Relaxed crystal structures

TbPd2PtSi (P4mm), relaxed in r2SCAN:
{"group": "P4mm", "cell": {"a": 4.027, "c": 5.457}, "sites": [["Tb", "1a", 0, 0, 0], ["Pd", "2c", 0.5, 0, 0.5029], ["Pt", "1b", 0.5, 0.5, 0.1523], ["Si", "1b", 0.5, 0.5, 0.7342]]}

NbPdPt (Imm2), relaxed in r2SCAN:
{"group": "Imm2", "cell": {"a": 2.814, "b": 3.958, "c": 8.452}, "sites": [["Nb", "2a", 0, 0, 0], ["Pd", "2a", 0, 0, 0.3326], ["Pt", "2a", 0, 0, 0.6635]]}

MoPdPt (Imm2), relaxed in r2SCAN:
{"group": "Imm2", "cell": {"a": 2.757, "b": 3.942, "c": 8.255}, "sites": [["Mo", "2a", 0, 0, 0], ["Pd", "2a", 0, 0, 0.3337], ["Pt", "2a", 0, 0, 0.6621]]}

TaPdPt2 (I4/mmm), relaxed in r2SCAN:
{"group": "I4/mmm", "cell": {"a": 3.942, "c": 7.931}, "sites": [["Ta", "2a", 0, 0, 0], ["Pd", "2b", 0, 0, 0.5], ["Pt", "4d", 0, 0.5, 0.25]]}

TaPdPt2 (P21/m), relaxed in r2SCAN:
{"group": "P2_1/m", "cell": {"a": 4.855, "b": 5.563, "c": 9.272, "beta": 99.98}, "sites": [["Ta", "2e", 0.2116, 0.25, 0.1267], ["Ta", "2e", 0.3745, 0.25, 0.6221], ["Pd", "2e", 0.7922, 0.25, 0.873], ["Pd", "2e", 0.6179, 0.25, 0.3755], ["Pt", "4f", 0.7089, -0.0009, 0.1237], ["Pt", "4f", 0.1287, -0.0013, 0.3746]]}
